Relaxed structures: amorphous Hf40Ta29Nb16Zr15 oxide

A learned potential made each cell by melting and quenching, and DFT then relaxed it at 0 K.

A cell of the glass, with its volume free (Hf12Nb5O69Ta9Zr5), relaxed in r2SCAN+rVV10:
100
Lattice="11.2091 0 0 0 11.2091 0 0 0 11.2091" pbc="T T T"
O 1.529 10.784 0.03
O 8.541 6.042 0.182
O 4.244 10.628 0.174
Hf 11.033 0.476 0.543
O 0.378 4.726 0.592
Nb 2.49 5.805 0.752
Hf 4.678 8.65 0.935
O 6.129 1.404 0.996
O 2.921 1.589 1.064
Nb 9.705 4.531 1.089
O 2.95 4.121 1.161
O 4.077 6.701 1.166
Ta 8.239 10.203 1.169
O 7.949 3.648 1.257
O 9.141 8.572 1.271
O 9.19 0.618 1.399
O 2.591 8.864 1.438
O 6.622 8.525 1.612
Nb 8.07 7.003 1.924
Hf 2.89 10.914 1.892
O 1.388 6.569 2.032
Ta 6.769 2.623 2.204
O 0.771 0.171 2.297
O 10.266 3.215 2.423
O 6.537 6.036 2.4
O 9.519 5.81 2.47
Hf 3.148 2.813 2.73
O 4.671 9.754 2.676
O 5.262 3.552 2.816
O 7.443 10.686 2.923
Ta 1.816 8.135 3.083
O 3.753 1.003 3.493
O 1.366 2.38 3.642
O 8.212 7.9 3.623
Hf 6.334 9.133 3.731
O 7.58 2.032 3.759
O 3.292 4.595 3.832
O 0.083 8.134 3.756
O 2.231 9.988 3.786
Hf 5.199 5.573 3.891
O 9.863 10.375 3.88
O 3.094 7.334 4.107
Ta 10.899 3.208 4.168
Zr 0.489 11.155 4.299
Zr 8.42 0.416 4.595
O 5.485 7.512 4.572
O 0.76 4.656 4.816
O 10.289 1.488 4.866
Hf 9.744 8.504 4.938
O 6.811 5.122 4.968
O 9.52 4.069 5.221
O 5.524 10.265 5.243
Hf 3.825 0.124 5.321
O 7.974 9.61 5.352
Ta 2.466 4.819 5.648
O 1.814 0.448 5.807
O 4.273 5.644 5.858
O 9.273 6.797 5.879
O 2.871 2.969 5.981
Hf 3.908 7.636 6.016
O 0.085 9.807 5.961
Ta 8.269 5.162 6.095
O 1.884 6.686 6.234
O 7.38 0.684 6.448
O 3.153 9.606 6.497
O 4.682 1.305 6.69
O 7.644 3.37 6.899
Zr 6.879 9.949 7.048
O 5.495 8.416 7.204
Ta 1.423 10.533 7.387
Nb 6.431 2.18 7.497
O 2.263 4.588 7.654
Nb 3.315 2.78 7.887
O 5.045 3.511 7.903
O 7.988 5.681 7.941
O 8.613 9.515 8.042
O 2.057 1.173 8.109
O 3.356 7.462 8.116
Zr 1.449 6.673 8.198
O 0.68 8.614 8.239
O 11.109 10.994 8.415
O 11.029 5.349 8.588
O 5.638 10.507 8.629
Ta 4.277 9.077 8.69
O 2.738 10.18 8.966
Ta 10.164 9.397 9.062
O 6.98 1.681 9.167
Hf 9.201 5.808 9.439
O 4.287 1.5 9.462
O 2.469 3.124 9.648
O 9.943 7.619 9.643
Zr 0.649 3.98 9.96
O 1.949 5.906 10.122
Hf 2.466 1.02 10.214
O 4.933 8.269 10.19
O 9.7 4.014 10.341
Hf 5.763 0.532 10.405
O 0.463 1.969 10.622
O 9.927 10.269 10.73
O 7.153 10.348 10.896

A cell of the glass, with its volume free (Hf13Nb5O69Ta9Zr4), relaxed in r2SCAN+rVV10:
100
Lattice="11.117 0 0 0 11.117 0 0 0 11.117" pbc="T T T"
O 8.461 2.247 0.046
O 9.682 5.922 0.307
O 8.538 10.165 0.44
Zr 10.256 1.384 0.576
O 4.979 4.924 0.56
O 0.168 10.556 0.642
O 2.561 3.801 0.835
Hf 4.794 0.371 1.004
Hf 3.137 5.839 1.039
O 10.483 3.436 1.076
Ta 11.067 6.788 1.202
O 3.052 10.375 1.223
O 7.594 4.795 1.373
O 1.906 7.572 1.369
O 7.175 7.647 1.42
O 6.938 0.64 1.62
Nb 7.021 9.514 1.576
O 4.349 2.209 1.709
Nb 6.216 5.984 1.718
O 4.492 7.226 1.769
O 10.245 8.347 1.98
O 5.277 9.732 2.22
O 9.842 0.627 2.504
Hf 3.363 8.743 2.569
O 11.094 5.668 2.7
Nb 10.747 10.016 2.728
Hf 2.943 3.093 2.841
O 3.245 5.113 2.915
O 8.587 2.862 3.168
Ta 7.718 1.239 3.266
O 1.002 2.832 3.264
O 1.432 9.985 3.301
O 7.839 10.114 3.257
Zr 10.471 3.826 3.351
O 5.988 5.829 3.508
O 5.964 1.476 3.923
O 3.134 1.326 4.078
O 2.885 7.303 4.141
O 3.888 9.657 4.294
O 4.262 3.563 4.442
O 10.144 9.688 4.413
Hf 4.339 5.632 4.737
Hf 2.241 10.881 5.01
O 8.21 0.872 5.12
Ta 4.658 1.89 5.327
Hf 8.304 9.856 5.318
O 10.307 4.119 5.351
O 6.325 9.75 5.681
O 2.616 5.279 5.946
Zr 1.964 7.348 5.981
O 0.63 0.316 6.052
O 4.012 0.196 6.201
O 5.748 4.911 6.158
O 4.404 7.371 6.246
O 8.44 8.053 6.16
Ta 4.587 9.409 6.179
O 2.443 9.282 6.289
O 6.181 2.009 6.425
O 0.055 7.478 6.413
O 3.366 2.648 6.71
Nb 7.951 1.528 7.014
O 8.965 10.75 7.021
Zr 10.064 4.09 7.315
O 9.91 1.957 7.42
O 7.969 3.535 7.35
Ta 2.77 4.149 7.544
Ta 9.609 7.752 7.539
Ta 10.869 0.214 7.71
Ta 6.322 4.62 7.938
O 9.45 5.935 7.855
O 0.914 4.236 7.971
O 2.411 7.108 8.039
O 4.202 5.291 8.076
O 4.761 9.077 8.088
O 10.826 9.405 8.258
Ta 4.52 7.214 8.427
O 7.197 0.793 8.49
O 6.269 6.531 8.468
O 1.165 0.577 8.804
O 5.417 3.373 8.94
O 8.676 8.369 9.129
O 2.788 3.567 9.467
O 10.207 3.795 9.636
O 9.697 0.38 9.746
O 7.6 4.654 9.674
O 2.34 9.465 9.744
Hf 1.843 7.662 9.861
O 3.764 7.003 10.23
Hf 9.892 9.477 10.188
Hf 7.427 0.604 10.446
Hf 0.986 3.76 10.422
O 3.573 1.122 10.582
O 11.105 7.94 10.577
Hf 1.958 0.011 10.69
Hf 4.383 3.048 10.728
O 5.886 1.743 10.824
O 0.959 1.834 11.026
Nb 8.781 4.231 10.955
O 1.275 5.755 10.972
O 6.099 10.208 11.006

A cell of the glass, with its volume free (Hf12Nb5O69Ta9Zr5), relaxed in r2SCAN+rVV10:
100
Lattice="10.9638 0 0 0 10.9638 0 0 0 10.9638" pbc="T T T"
O 0.525 6.096 0.342
O 4.289 9.652 0.258
Ta 4.601 5.294 0.401
Ta 6.015 10.245 0.371
O 5.954 1.193 0.528
O 8.145 10.919 0.521
O 1.952 0.039 0.812
O 8.234 8.117 0.756
O 10.33 9.82 0.788
Nb 9.592 6.601 0.935
O 5.397 6.819 1.13
Hf 1.113 4.325 1.152
O 2.995 4.71 1.177
O 7.684 2.924 1.529
O 0.913 2.259 1.574
Hf 1.127 9.003 1.804
Nb 5.419 2.452 2.014
O 7.974 5.985 1.987
O 6.56 9.489 2.024
O 5.305 4.286 2.132
O 10.219 4.962 2.079
O 3.745 1.664 2.193
O 10.377 7.83 2.212
Hf 8.876 9.582 2.233
Hf 6.708 7.486 2.544
Ta 1.9 0.996 2.622
O 3.059 9.282 2.828
O 1.742 7.138 2.864
Zr 8.393 4.283 2.981
O 0.724 10.57 3.101
O 1.406 4.374 3.253
O 8.781 0.245 3.408
O 6.119 1.883 3.623
O 8.218 8.268 3.574
O 5.196 7.222 3.887
Nb 3.29 7.748 3.851
Hf 0.326 5.904 4.019
O 1.952 1.939 4.231
O 6.973 4.842 4.244
O 9.427 5.41 4.46
O 8.87 2.909 4.602
O 3.29 5.748 4.631
O 0.156 7.812 4.806
Hf 2.408 3.806 4.919
Ta 8.87 1.085 5.03
O 4.422 3.472 4.976
Zr 5.245 5.383 5.178
O 2.968 8.402 5.536
Zr 5.629 1.963 5.707
O 0.908 4.922 5.765
O 10.363 0.484 5.998
O 7.347 0.909 6.026
O 6.791 6.73 6.044
O 5.691 9.527 5.961
Hf 8.407 4.671 6.103
O 8.41 9.236 6.056
O 4.115 0.662 6.155
Ta 9.983 8.201 6.168
O 6.666 3.609 6.482
O 9.42 6.53 6.782
O 2.321 3.009 6.94
Ta 6.827 8.366 6.858
Hf 3.87 9.615 6.905
O 9.839 3.745 7.074
O 4.696 5.303 7.18
O 2.016 10.88 7.259
O 0.047 8.965 7.487
Ta 0.049 0.086 7.807
Nb 3.192 1.492 7.805
O 4.873 2.409 7.823
Hf 0.675 4.038 7.808
O 5.101 8.031 7.82
O 7.702 5.156 8.109
O 2.203 5.75 8.13
O 0.405 1.897 8.338
Ta 3.951 6.558 8.454
O 8.089 8.024 8.483
O 2.738 8.312 8.547
Zr 6.053 3.939 8.636
O 4.211 10.65 8.589
O 9.315 10.782 8.644
O 10.809 5.703 8.714
Ta 9.005 6.323 8.843
O 7.431 2.573 9.382
O 5.428 5.801 9.507
O 2.771 1.384 9.642
Hf 1.269 7.004 9.624
O 0.754 10.636 9.587
O 6.841 9.675 9.799
O 10.103 7.701 10.019
Zr 2.769 10.05 9.978
Hf 8.936 9.458 10.089
O 1.078 3.581 10.171
O 3.214 6.372 10.283
Hf 0.86 1.559 10.511
O 8.725 5.504 10.513
O 5.256 3.635 10.603
O 9.835 1.963 10.785
O 1.739 8.487 10.943
Nb 8.043 1.869 10.958

A cell of the glass, with its volume free (Hf13Nb5O71Ta9Zr5), relaxed in r2SCAN+rVV10:
103
Lattice="10.8647 0 0 0 10.8647 0 0 0 10.8647" pbc="T T T"
O 10.109 2.761 0.006
O 5.501 8.16 0.106
Hf 4.494 9.953 0.155
O 3.086 0.607 0.444
O 2.398 6.948 0.402
O 3.779 5.034 0.546
Hf 5.624 4.169 0.711
O 8.406 9.043 0.704
Hf 8.187 2.549 0.856
Nb 10.192 10.144 1.001
O 6.001 0.035 1.115
O 1.243 4.938 1.248
O 1.122 9.736 1.296
Nb 7.277 7.309 1.43
Hf 0.447 3.131 1.608
O 8.673 0.698 1.719
O 6.544 2.864 1.849
O 6.256 5.834 1.931
O 9.218 3.963 2.012
O 3.847 9.578 2.062
O 0.168 1.009 2.303
Hf 2.848 5.872 2.257
Nb 7.25 10.436 2.346
Zr 2.177 0.352 2.4
O 2.296 2.455 2.437
O 8.652 6.781 2.642
O 6.664 8.644 2.645
O 4.33 4.351 2.908
O 9.503 9.46 2.924
O 2.027 7.525 3.242
O 4.399 6.936 3.257
O 0.026 3.474 3.66
Ta 3.638 8.742 3.786
Ta 9.247 4.565 3.857
O 6.816 0.302 3.979
O 2.139 5.048 4.009
Nb 9.476 7.981 4.019
O 2.322 10.06 3.997
Ta 5.547 5.504 4.087
O 10.459 6.157 4.07
O 4.235 1.48 4.221
Hf 3.016 3.111 4.24
O 7.316 4.834 4.175
Hf 10.327 1.549 4.394
O 8.602 2.692 4.443
O 1.478 1.621 4.751
O 5.116 9.364 4.819
Hf 1.385 6.683 4.974
O 8.112 8.174 5.143
O 9.897 10.648 5.334
Ta 5.415 0.559 5.389
O 4.448 4.626 5.441
O 5.869 6.803 5.394
O 0.031 8.195 5.386
O 2.871 8.047 5.723
O 9.425 4.718 5.938
O 6.165 2.066 6.184
O 10.334 2.284 6.272
O 2.682 3.115 6.347
Zr 8.018 3.054 6.446
O 1.613 10.442 6.423
Zr 6.545 8.327 6.487
O 4.03 10.815 6.638
O 1.502 5.541 6.687
Ta 10.638 9.718 6.779
O 6.579 10.366 6.83
Hf 1.356 1.645 6.856
Hf 3.336 4.797 7.153
Ta 3.017 9.318 7.252
O 6.781 4.5 7.367
O 4.722 8.327 7.5
O 8.216 1.372 7.608
Zr 10.551 4.87 7.706
O 9.214 8.847 7.653
O 1.243 8.526 7.864
O 10.762 0.375 7.956
O 0.54 3.136 8.346
O 6.854 7.222 8.274
O 2.565 1.109 8.448
O 8.908 3.739 8.39
O 9.191 6.234 8.529
Nb 6.816 0.411 8.664
O 3.232 6.261 8.763
O 3.176 3.791 8.888
Ta 7.518 5.21 8.939
Zr 9.812 1.86 9.008
Hf 4.956 7.267 9.26
O 7.328 9.682 9.301
O 5.028 0.364 9.395
O 0.798 5.875 9.391
O 3.269 8.995 9.437
Hf 8.715 8.172 9.498
O 5.674 5.462 9.706
Hf 1.458 7.84 9.794
Ta 3.326 1.938 9.916
O 7.794 1.454 9.988
Ta 2.246 4.922 10.287
O 10.531 8.467 10.349
O 10.215 0.287 10.398
O 4.951 2.71 10.397
O 7.47 4.076 10.545
O 7.872 6.671 10.6
O 1.902 2.981 10.771

A cell of the glass, with its volume free (Hf12Nb5O67Ta9Zr4), relaxed in r2SCAN+rVV10:
97
Lattice="10.905 0 0 0 10.905 0 0 0 10.905" pbc="T T T"
O 7.085 0.574 0.424
O 1.3 5.832 0.529
Zr 0.235 9.62 0.516
O 4.489 10.52 0.648
O 3.325 2.122 0.727
O 0.982 0.709 0.858
O 9.204 10.597 0.933
Hf 4.224 8.599 1.017
Nb 3.09 5.429 1.146
Nb 6.966 6.897 1.124
Hf 5.15 1.388 1.316
Hf 10.387 6.104 1.377
O 2.136 8.868 1.369
O 8.747 7.411 1.892
O 6.998 5.283 1.996
O 6.235 8.454 2.038
O 3.988 6.729 2.051
Nb 7.942 0.603 2.222
O 7.008 2.347 2.206
O 2.734 4.285 2.533
O 9.77 4.718 2.596
O 0.061 9.744 2.633
O 9.365 1.813 2.747
O 6.185 0.084 2.931
O 0.391 7.358 2.915
Zr 0.427 0.929 3.019
O 4.326 2.111 3.102
O 3.94 9.081 3.127
Zr 8.153 3.787 3.157
Ta 1.936 8.921 3.29
Hf 9.577 8.345 3.481
O 8.536 10.168 3.609
O 1.314 2.554 3.679
O 1.945 10.693 3.83
Hf 5.8 9.254 3.962
Ta 3.221 3.176 4.114
O 6.141 7.249 4.331
O 6.827 4.123 4.704
O 4.321 4.65 4.657
O 9.025 6.927 4.788
O 10.548 1.076 4.955
O 2.275 7.968 4.966
O 9.311 3.73 5.143
Nb 5.681 5.782 5.3
O 10.339 9.052 5.325
Hf 0.179 2.986 5.458
O 1.902 4.121 5.508
O 3.212 1.935 5.686
O 4.663 9.259 5.729
Hf 8.905 10.859 5.66
O 7.178 9.66 5.783
O 7.92 1.574 6.049
O 0.476 6.046 6.181
Ta 10.132 7.356 6.266
Hf 7.628 3.486 6.488
O 4.518 6.702 6.533
Nb 3.23 8.313 6.561
O 6.932 5.524 6.727
O 2.181 10.012 6.938
Zr 3.279 0.939 7.344
Hf 1.815 4.967 7.311
O 10.017 10.844 7.296
O 0.378 3.304 7.471
Hf 6.07 9.576 7.503
O 5.06 0.342 7.623
O 6.017 3.066 7.679
O 8.917 7.173 7.662
O 2.45 6.979 7.88
O 0.258 8.214 7.868
O 8.667 4.398 8.175
O 4.257 8.735 8.247
Ta 0.562 10.059 8.168
O 3.622 4.818 8.258
O 6.415 7.626 8.268
Ta 7.614 6.182 8.598
O 7.501 10.406 8.731
O 1.591 0.734 8.775
O 3.41 2.29 8.947
O 0.493 5.426 8.854
Hf 4.5 6.737 8.921
Ta 4.976 3.515 9.188
O 6.005 5.242 9.189
Ta 10.218 3.831 9.296
O 9.202 2.081 9.585
Hf 1.25 7.196 9.679
O 10.171 10.323 9.698
O 1.499 9.268 9.784
Ta 8.506 0.384 10.009
O 0.907 3.151 10.285
Ta 2.02 1.723 10.441
O 7.995 6.665 10.397
O 3.153 7.221 10.413
O 5.681 2.515 10.559
O 4.123 4.646 10.768
O 9.721 4.76 10.776
O 5.532 7.398 10.774
O 10.602 7.732 10.898

A cell of the glass, with its volume free (Hf12Nb5O69Ta9Zr5), relaxed in r2SCAN+rVV10:
100
Lattice="10.7165 0 0 0 10.7165 0 0 0 10.7165" pbc="T T T"
O 2.717 0.185 0.05
O 4.721 1.613 0.218
Hf 1.532 4.282 0.333
O 7.015 5.275 0.291
O 8.875 8.97 0.399
Ta 5.202 4.445 0.469
O 6.09 10.282 0.45
O 8.032 1.118 0.572
Nb 9.985 1.444 0.601
O 1.13 8.279 0.809
O 10.364 3.389 1.017
O 4.003 8.909 1.039
O 4.822 6.189 1.235
Hf 10.133 7.33 1.315
Zr 4.35 0.237 1.725
Hf 7.698 9.981 1.69
O 0.858 1.425 1.781
O 0.599 5.668 1.834
O 5.571 3.432 1.926
O 2.82 4.442 1.905
O 8.829 5.781 2.02
O 6.817 7.998 2.109
O 9.509 0.11 2.235
Ta 4.841 7.71 2.405
Ta 9.801 4.247 2.762
O 6.077 0.916 2.859
O 8.585 2.868 2.94
O 3.031 7.158 2.925
O 3.284 1.424 2.993
O 9.465 8.058 3.071
Nb 2.187 5.571 3.305
O 4.889 9.591 3.269
Ta 1.539 1.678 3.489
O 0.799 3.562 3.537
Hf 7.713 6.709 3.497
Hf 6.617 2.817 3.592
O 6.786 4.885 3.68
O 7.664 9.776 3.782
O 5.551 6.936 4.018
Hf 9.757 9.905 4.042
O 1.011 10.624 4.037
O 9.385 5.108 4.445
O 3.295 5.013 4.625
O 1.069 6.631 4.69
Ta 6.085 10.542 4.7
O 4.948 3.082 4.777
O 7.088 1.465 5.131
Hf 5.303 5.191 5.135
O 9.735 0.761 5.319
O 1.814 1.858 5.506
O 7.975 7.035 5.505
O 5.253 9.003 5.671
O 10.533 8.955 5.759
O 4.561 0.653 5.896
O 6.997 4.231 6.102
O 7.389 9.967 6.242
Zr 0.899 0.079 6.335
Zr 3.633 2.493 6.272
Nb 0.944 7.441 6.31
Hf 8.835 5.125 6.367
O 2.242 9.195 6.38
O 5.74 6.477 6.667
Nb 6.725 8.043 6.722
Zr 8.338 0.982 6.873
O 4.37 4.397 6.857
O 9.691 3.333 6.957
O 10.361 6.347 7.024
O 2.546 6.625 7.213
Hf 3.979 9.83 7.201
O 10.167 0.276 7.733
O 2.014 3.721 7.735
O 2.514 0.725 7.851
O 7.049 2.158 7.9
Hf 6.106 3.973 7.977
O 5.404 8.591 8.03
O 4.464 2.453 8.186
O 8.077 7.948 8.159
O 7.781 5.215 8.276
Nb 3.106 5.28 8.36
Ta 0.148 3.125 8.473
O 0.526 8.727 8.683
O 7.829 10.66 8.773
O 4.865 0.131 8.934
O 4.902 5.375 9.137
O 3.14 8.832 9.089
Zr 9.32 9.382 9.121
O 0.026 4.6 9.434
O 9.592 2.154 9.544
Ta 3.315 1.702 9.567
Hf 6.567 1.276 9.768
Ta 7.737 6.418 9.76
O 1.434 2.371 9.922
O 6.283 3.288 9.941
O 2.192 5.812 9.89
Hf 5.03 8.994 9.962
Ta 1.616 9.374 10.128
O 9.501 6.751 10.223
O 6.458 7.703 10.187
O 3.461 3.629 10.295
O 0.044 10.631 10.366
